Relaxed surfaces of SiC (Pbam)

Miller indices refer to the conventional cell with roughly a = 10.6 Å, b = 5.2 Å, c = 3.1 Å. A slab's termination, or an adsorbate's site, needn't be the most stable one. Unless it was free, the lattice is the bulk crystal's, which may come from another functional.

A (100) slab (8 C and 8 Si atoms), relaxed in r2SCAN:
16
Lattice="3.0797 0 0 0 5.1191 0 0 0 22.6267" pbc="T T F"
C 1.54 4.177 7.016
Si 1.54 0.762 7.206
C 0 1.615 7.653
Si 0 3.501 7.665
Si 0 1.686 9.607
C 0 3.549 9.611
C 1.54 0.985 10.4
Si 1.54 4.2 10.416
Si 1.54 1.641 12.21
C 1.54 3.545 12.226
C 0 0.99 13.016
Si 0 4.246 13.02
Si 0 0.941 14.962
C 0 4.174 14.974
Si 1.54 3.322 15.421
C 1.54 1.618 15.611

A (010) slab (24 C and 24 Si atoms), relaxed in r2SCAN:
48
Lattice="3.0797 0 0 0 10.683 0 0 0 27.2743" pbc="T T F"
C 1.54 8.927 7.025
Si 0 4.561 7.129
C 0 6.259 7.108
Si 1.54 1.774 7.162
C 0 0.917 7.464
C 1.54 3.575 7.468
Si 1.54 7.174 7.514
Si 0 9.672 7.525
Si 0 0.881 9.508
Si 1.54 3.576 9.482
C 1.54 7.137 9.513
C 0 9.765 9.576
C 1.54 1.786 10.071
C 0 4.406 10.065
Si 0 6.317 10.137
Si 1.54 8.91 10.161
Si 1.54 1.777 12.004
Si 0 4.418 11.999
C 0 6.281 12.086
C 1.54 8.896 12.086
C 0 0.938 12.624
C 1.54 3.563 12.634
Si 1.54 7.115 12.724
Si 0 9.736 12.722
Si 0 0.947 14.552
Si 1.54 3.568 14.55
C 1.54 7.12 14.64
C 0 9.745 14.651
C 1.54 1.787 15.188
C 0 4.402 15.188
Si 0 6.265 15.275
Si 1.54 8.906 15.27
Si 1.54 1.773 17.113
Si 0 4.366 17.137
C 0 6.277 17.21
C 1.54 8.897 17.204
C 0 0.918 17.698
C 1.54 3.546 17.761
Si 1.54 7.107 17.793
Si 0 9.802 17.766
Si 0 1.011 19.749
Si 1.54 3.509 19.76
C 1.54 7.108 19.806
C 0 9.766 19.81
Si 0 6.122 20.145
Si 1.54 8.909 20.113
C 1.54 1.756 20.25
C 0 4.424 20.166
